Relaxed structures from a DFT study of interstitial O near the interface of amorphous Al2O3 on amorphous InGa3Zn2O8

They can include metastable forms and reference structures, such as a clean host or a free molecule. Learned potentials proposed many of the starting structures, and made any amorphous part.

A periodic cell (Al104Ga60In20O317Zn40, charge -1, net moment 1 μB), relaxed in HSE06:
541
Lattice="11 11 0 -11 11 0 0 0 25.3497" pbc="T T T"
Al 0.478 0.819 0.093
Ga -2.724 3.877 0.236
O -3.141 9.391 0.23
Ga -2.638 14.927 0.222
O 7.913 9.356 0.256
O 0.252 9.896 0.28
O 0.331 20.915 0.314
In 2.524 3.895 0.406
In 2.518 14.944 0.425
O 5.616 7.205 0.691
O -5.42 7.267 0.72
Zn -3.48 11.323 0.704
Zn 7.982 11.518 0.696
Zn -7.414 11.679 0.666
Zn 3.516 11.705 0.667
Ga -1.428 9.088 0.926
Ga -5.457 16.254 0.943
Ga 5.529 16.286 0.933
Ga -1.378 20.089 0.918
Ga 3.433 7.338 0.977
Ga 3.466 18.381 0.974
O 3.684 5.472 1.109
O -2.056 16.49 1.129
O 3.68 16.511 1.127
O -2.044 5.42 1.152
In -0.034 6.192 1.219
O 1.508 7.728 1.175
O -5.184 14.199 1.204
O 5.736 14.232 1.19
In -0.025 17.194 1.204
O 1.527 18.697 1.157
O -2.077 2.808 1.648
O -2.019 13.859 1.604
Zn -0.133 2.919 1.712
O 3.266 10.135 1.74
O 0.326 11.987 1.737
O -7.947 13.316 1.677
O 2.918 13.326 1.67
Zn -0.066 13.881 1.659
O -7.71 10.13 1.76
O 0.484 1.074 1.923
Zn -9.531 9.6 1.921
Zn 1.423 9.698 1.884
O 6.494 11.424 2.059
O -2.024 10.538 2.158
O 9.107 10.509 2.204
O -4.723 11.36 2.205
O 0.74 4.509 2.348
O -1.133 7.784 2.318
O 0.747 15.495 2.33
O -1.094 18.78 2.324
Ga -4.973 13.104 2.623
Ga 6.082 13.103 2.561
Zn -2.712 6.397 2.749
O 3.932 7.826 2.745
O -5.004 5.544 2.769
O -7.07 7.839 2.77
O -5.02 16.529 2.78
Zn -2.683 17.421 2.756
O -3.742 8.005 3.103
O 7.263 8.007 3.093
Ga -0.715 11.387 3.141
Ga 10.368 11.372 3.223
Zn -2.358 3.674 3.311
Ga -5.384 7.312 3.329
Ga 5.623 7.311 3.303
Zn -2.332 14.675 3.277
Ga 3.84 9.889 3.446
In 7.32 10.03 3.379
Ga -8.19 13.01 3.44
Ga -7.135 9.892 3.472
In -3.707 10.013 3.475
Ga 2.833 13.029 3.453
O 0.366 9.836 3.596
O 0.43 20.805 3.633
O 4.668 13.527 3.819
O 0.953 6.75 3.914
O -3.725 13.444 3.948
O -6.351 13.554 3.869
Zn -6.229 15.585 3.902
Zn 4.787 15.571 3.871
O 0.968 17.735 3.916
Ga -0.306 8.08 3.958
O 7.247 13.441 3.981
Ga -0.285 19.068 3.972
Ga 1.267 4.839 4.082
O 2.854 11.367 4.133
Ga 1.27 15.831 4.069
O -8.107 11.368 4.171
O -0.99 1.825 4.348
O -2.319 5.247 4.314
Zn 2.808 7.159 4.295
O 5.44 9.794 4.322
O -0.996 12.833 4.295
O -2.315 16.243 4.302
Zn 2.819 18.141 4.306
O -5.565 9.753 4.4
O 1.776 2.979 4.565
O 1.764 13.967 4.569
O 3.111 5.238 4.675
O 3.121 16.208 4.651
O -8.02 8.915 5.04
O 2.982 8.937 5.012
O -2.386 10.676 4.969
O 8.605 10.66 4.953
O 5.167 7.245 5.139
Zn 1.598 10.335 5.116
O -5.846 7.218 5.158
Zn -9.361 10.331 5.154
Ga -2.699 12.52 5.22
Ga 8.304 12.501 5.236
Ga 5.511 13.453 5.521
O -0.987 8.02 5.632
Ga -5.522 13.465 5.566
O -5.102 15.273 5.622
O 5.902 15.27 5.6
O -0.977 19.01 5.642
O 0.526 4.706 5.824
O 0.528 15.702 5.814
Zn -0.318 2.933 5.899
Ga 4.657 8.877 5.936
Zn -0.306 13.922 5.868
Ga -6.368 8.843 5.979
O -4.36 12.17 6.135
In -3.205 4.986 6.219
O 6.652 12.166 6.155
In -3.201 15.986 6.205
Zn 4.797 5.891 6.409
Zn 4.798 16.844 6.404
O -2.26 2.865 6.52
In 2.445 3.868 6.511
O -2.248 13.857 6.507
In 2.446 14.856 6.5
Zn -0.258 6.344 6.589
Zn -0.253 17.33 6.592
In -1.891 9.57 6.713
In 9.094 9.559 6.698
O 0.579 10.291 6.701
O -6.953 13.451 6.746
O 4.068 13.453 6.706
O 0.577 21.301 6.71
O -6.456 10.435 6.996
O 4.562 10.447 6.97
O -3.913 9.174 7.239
O 7.079 9.163 7.228
Ga -4.691 10.822 7.391
Ga 6.326 10.82 7.413
O 0.961 2.486 7.46
O -1.816 5.723 7.476
O 1.322 7.067 7.485
O 0.957 13.483 7.45
O -1.818 16.715 7.47
O 1.31 18.071 7.496
O 3.626 5.099 7.732
O -4.703 6.004 7.657
O 3.61 16.091 7.728
O -4.699 17.016 7.655
O -6.78 8.042 7.79
O 4.223 8.049 7.763
Ga 0.856 8.756 7.794
Zn -9.511 11.609 7.779
Zn 1.477 11.606 7.772
Ga 0.841 19.762 7.798
O 8.825 11.248 8.098
O -2.146 11.257 8.106
Ga 4.437 12.926 8.419
O -0.888 8.84 8.476
Ga -6.562 12.921 8.453
In -2.961 13.221 8.494
In 8.034 13.222 8.502
O -0.903 19.86 8.486
Ga 3.865 9.781 8.632
Zn 2.87 6.704 8.708
Ga -7.138 9.778 8.668
O -4.879 12.169 8.711
O 6.114 12.178 8.718
Zn 2.861 17.695 8.705
In -4.83 7.819 8.783
In 6.167 7.824 8.779
O -8.962 9.519 8.919
O 2.047 9.519 8.917
O -7.852 11.73 8.881
O 3.148 11.735 8.854
Ga -5.565 15.837 8.939
Ga 5.441 15.829 8.95
O -3.882 3.996 9.08
O -3.886 14.994 9.061
Ga 0.37 2.745 9.23
Zn -2.22 5.128 9.247
Ga 0.369 13.747 9.221
Zn -2.23 16.134 9.243
O -1.348 3.221 9.547
O -1.35 14.222 9.543
O -5.519 9.701 9.633
O 5.48 9.715 9.607
O 4.468 14.297 9.636
O 0.251 0.872 9.697
O 0.264 11.875 9.695
O -6.523 14.304 9.651
Ga 9.584 10.943 9.799
Ga -1.405 10.958 9.811
O 1.597 3.96 9.866
Ga -1.507 7.914 9.928
O 1.594 14.955 9.869
Ga -1.511 18.919 9.938
O -6.144 6.292 9.97
O 4.856 6.301 9.971
O -3.225 7.314 9.974
O -3.23 18.321 9.978
O -0.945 6.241 10.385
Zn -9.071 11.041 10.364
Zn 1.955 11.054 10.359
O -0.948 17.242 10.377
O 2.102 6.907 10.645
Zn -4.7 11.246 10.57
Zn 6.284 11.257 10.571
O -2.779 12.028 10.581
O 8.218 12.024 10.576
O 2.095 17.904 10.642
Ga 3.078 3.351 10.838
Ga 3.076 14.341 10.834
O -1.216 9.482 10.994
O -1.218 20.483 11.006
In 0.718 5.399 11.214
In 0.712 16.403 11.213
O -8.01 9.787 11.335
O 2.988 9.796 11.348
O -8.557 12.744 11.503
O 2.444 12.739 11.517
In -1.834 2.597 11.699
Zn -3.155 6.306 11.748
In -1.839 13.612 11.695
Ga 4.439 6.368 11.776
Zn -3.166 17.322 11.754
Ga 4.443 17.351 11.772
Ga 2.202 8.277 11.907
Ga 2.201 19.273 11.904
O 3.577 4.661 12.05
O 3.58 15.647 12.048
O -0.018 3.548 12.086
O -2.81 4.446 12.146
O -5.666 12.018 12.077
O 5.328 12.012 12.089
O -0.035 14.571 12.082
O -2.824 15.458 12.148
O -4.919 6.902 12.418
O 6.075 6.919 12.426
Zn -7.306 11.141 12.523
Zn 3.7 11.12 12.56
O -0.695 1.051 12.826
Ga 1.081 1.529 12.797
Ga -1.141 9.1 12.85
O -0.689 12.061 12.819
Ga 1.094 12.51 12.818
Ga -1.142 20.11 12.869
O 3.498 7.469 12.995
O -2.495 7.841 12.964
O 0.629 8.324 12.992
O 3.503 18.456 12.979
O -2.499 18.85 12.977
O 0.633 19.329 12.998
O 0.678 5.648 13.306
O 0.671 16.656 13.313
Ga -4.795 12.85 13.425
Ga 6.206 12.841 13.436
O 1.998 11.042 13.54
O -9.004 11.053 13.501
Ga -4.25 8.23 13.55
Ga 6.746 8.24 13.572
O -2.953 13.101 13.619
O 8.048 13.097 13.625
O -4.996 14.653 13.708
O 6.009 14.65 13.7
Al -3.163 4.082 13.837
Zn 4.134 4.139 13.785
O -4.422 10.024 13.79
O 6.565 10.033 13.809
Al -3.174 15.097 13.841
Zn 4.136 15.119 13.783
Al 0.168 4.064 13.863
Al 0.151 15.071 13.85
O 1.396 2.791 14.03
O 1.371 13.795 14.038
Al 0.73 7.067 14.282
Al 0.724 18.076 14.293
O -1.283 10.02 14.437
O 9.721 10.02 14.464
O -1.458 4.029 14.599
Ga -1.542 11.941 14.576
Ga 9.456 11.935 14.594
O -1.467 15.038 14.602
O -3.488 5.598 14.8
Al -7.23 7.495 14.818
Al 3.767 7.514 14.847
O -3.501 16.61 14.808
O 4.218 5.711 15.028
O 4.226 16.701 15.018
O -5.203 7.603 15.103
O 5.786 7.615 15.119
O -7.561 9.302 15.076
O 3.429 9.309 15.126
Al -8.927 10.474 15.134
O -5.46 12.351 15.132
O 5.526 12.351 15.138
Al 2.064 10.471 15.185
O 2.114 6.824 15.284
O -0.646 7.279 15.324
Al -4.497 10.831 15.324
Al 6.489 10.833 15.35
O 2.122 17.818 15.277
O -0.647 18.283 15.342
O 3.332 3.437 15.518
O 3.326 14.434 15.518
Al -5.103 5.78 15.635
Al -2.2 6.481 15.729
Al -5.114 16.806 15.652
Al -2.21 17.496 15.731
Al 1.525 2.521 15.807
O 0.858 4.305 15.839
Al 1.503 13.526 15.816
O -0.416 1.919 15.864
Al 2.556 5.141 15.857
Al -1.016 8.99 15.937
O -2.911 11.378 15.91
O 8.078 11.386 15.919
O -0.442 12.919 15.87
O 0.856 15.306 15.867
Al 2.561 16.136 15.856
O 0.707 9.65 16.034
O -8.648 11.963 16.029
O 2.323 11.976 16.049
Al -1.008 19.995 15.98
O 0.75 20.642 15.996
O -2.692 8.205 16.089
O -2.706 19.21 16.091
Al -6.165 13.703 16.173
Al 4.824 13.693 16.185
Al -1.142 3.563 16.38
Al -1.159 14.569 16.381
O -5.2 9.786 16.528
O -5.147 15.138 16.499
O 5.861 15.12 16.494
O 5.782 9.79 16.551
Al -4.352 8.198 16.747
Al -6.865 9.342 16.724
Al 6.649 8.221 16.779
Al 4.121 9.348 16.797
O -1.945 5.184 16.938
O -1.965 16.19 16.936
O -2.829 2.877 16.96
O -6.896 7.634 17.008
O 4.088 7.63 17.023
O -2.854 13.882 16.962
O -4.25 6.362 17.18
O -4.266 17.381 17.204
Al -3.615 4.419 17.371
Al -3.628 15.437 17.375
Al -2.959 12.217 17.473
Al 8.029 12.216 17.494
O 2.638 5.299 17.602
O -8.018 10.195 17.61
O 2.918 10.21 17.612
O 2.651 16.304 17.602
O 1.647 2.587 17.747
O -6.598 12.948 17.665
O 4.384 12.943 17.676
Al 1.232 20.631 17.723
Al 1.185 9.626 17.77
O 1.618 13.584 17.761
Al -8.221 12.026 17.889
Al 2.753 12.04 17.914
O -0.75 20.127 17.993
Al 2.914 6.968 18.148
O -0.733 9.121 18.103
Al 2.925 17.979 18.136
O -0.567 3.484 18.19
O 1.469 7.965 18.249
O -0.599 14.483 18.185
O 1.47 18.971 18.209
O -4.376 11.612 18.333
Al 1.265 15.346 18.324
Al 1.276 4.34 18.35
O 6.628 11.624 18.361
O 9.489 11.834 18.418
Al 0.037 1.811 18.502
O -4.055 8.519 18.472
O 6.955 8.538 18.509
O -9.969 11.233 18.507
O -1.555 11.832 18.47
Al 0.006 12.817 18.522
O 0.201 16.743 18.544
O 0.214 5.741 18.599
O 0.961 11.222 18.565
Al -3.666 6.811 18.944
Al -1.445 16.077 18.942
Al -0.158 18.442 18.935
Al -1.44 5.066 18.956
Al -0.169 7.442 18.975
Al -3.659 17.836 18.968
O -3.392 4.773 19.092
O -1.919 6.864 19.092
O -3.404 15.797 19.096
O -1.909 17.881 19.082
Al -5.774 12.547 19.212
Al 5.234 12.546 19.218
Al -1.444 10.269 19.331
Al 9.542 10.264 19.255
Al -4.522 10.049 19.38
O 4.717 9.348 19.542
Al 6.45 9.991 19.544
O -6.171 9.349 19.628
O -7.518 11.924 19.658
O 3.411 11.954 19.664
O 3.537 6.776 19.766
O 3.511 17.815 19.771
O 1.969 4.24 20.073
O -4.985 6.409 20.063
O 6.038 6.439 20.116
O -4.942 13.903 20.131
O 1.942 15.26 20.059
O 0.59 1.875 20.219
O -2.938 10.101 20.214
O 8.108 10.245 20.229
O 0.546 12.908 20.231
O 6.038 13.88 20.176
Al -9.847 11.125 20.394
O -8.753 9.7 20.523
Al 1.091 11.163 20.455
Al -4.776 15.694 20.539
Al 6.209 15.666 20.545
Al -5.997 7.825 20.614
Al 4.962 7.853 20.564
O 2.181 9.737 20.587
Al 3.868 10.494 20.649
O 5.691 11.432 20.603
O -5.205 11.455 20.622
O 0.306 18.457 20.646
O -0.345 21.181 20.567
O -1.116 4.717 20.684
O 0.262 7.49 20.698
Al -7.105 10.461 20.671
O -1.126 15.715 20.661
Al 3.029 5.486 20.83
O -0.461 10.329 20.753
Al 3.014 16.497 20.805
Al 1.393 3.013 21.239
Al 1.373 14.035 21.232
O 6.375 8.774 21.31
O 4.446 4.569 21.39
O 4.431 15.615 21.386
Al 1.819 8.158 21.527
Al -4.331 12.806 21.477
Al 0.14 16.82 21.533
Al 1.85 19.125 21.487
Al 0.137 5.817 21.555
O -4.633 8.574 21.561
Al 6.635 12.728 21.587
O 1.894 6.26 21.928
O -7.3 8.206 21.863
O 3.702 8.197 21.863
Al -3.295 9.576 21.874
Al 7.715 9.718 21.894
O 1.897 17.237 21.937
O -3.753 4.974 22.034
O -2.66 13.355 21.962
O 8.245 13.501 21.991
O -3.728 15.876 22.034
Al -2.099 4.255 22.112
Al -2.033 15.229 22.139
O -9.855 11.305 22.19
O 1.075 11.419 22.251
O -8.242 13.421 22.258
O 2.733 13.462 22.258
O 0.542 3.986 22.405
O 0.47 14.975 22.383
Al -0.293 21.066 22.358
O -7 10.931 22.484
O 3.944 10.913 22.479
Al -0.282 10.185 22.568
O -1.828 19.972 22.61
O -1.806 9.056 22.695
Al -6.791 14.354 22.657
Al 4.17 14.414 22.657
O -1.146 5.995 22.805
O -3.798 11.115 22.824
O 6.995 11.157 22.764
O -5.299 13.42 22.84
O 5.626 13.481 22.849
O -1.131 17.01 22.77
O 9.723 11.485 22.875
O 0.903 8.835 23.034
Al -8.464 11.788 23.037
Al 2.541 11.827 23.034
O 0.9 19.792 22.98
Al -4.372 5.839 23.446
O 5.088 6.4 23.382
Al -4.348 16.772 23.441
O -5.944 6.447 23.452
Al -1.676 7.48 23.538
Al 4.291 7.911 23.473
Al -6.711 7.973 23.473
Al 5.401 10.822 23.529
Al -5.53 10.86 23.505
Al -2.469 12.383 23.455
Al -1.677 18.465 23.526
Al 8.762 12.777 23.59
O -1.633 3.651 23.936
O -0.983 11.476 23.862
O -1.693 14.757 23.936
O -3.352 7.175 24.025
O -3.349 18.121 24.019
Al 0.128 4.005 24.08
O 5.493 9.13 24.081
O -5.523 9.194 24.108
Al 0.073 14.957 24.06
O -6.882 14.489 24.413
O 4.061 14.541 24.417
O 2.965 8.036 24.629
O -8.03 8.111 24.632
O 2.1 11.544 24.68
O -8.882 11.591 24.704
Al 1.134 19.433 24.748
Al 1.123 8.397 24.776
O 7.467 13.139 24.824
Al -5.235 13.606 24.774
Al 5.676 13.584 24.752
O -4.309 15.592 24.824
O -4.306 4.724 24.859
O -5.819 11.874 24.915
O 5.056 11.889 24.882
O -3.418 12.914 24.862
O 0.98 5.233 24.985
O -0.672 7.712 24.981
O 9.72 11.92 24.96
O 0.955 16.146 24.993
O -0.639 18.73 24.957
Al -4.361 8.242 25.052
Al 6.684 8.23 25.064
O 0.525 13.591 25.071
O 0.686 2.701 25.167
Al 0.406 11.754 25.215
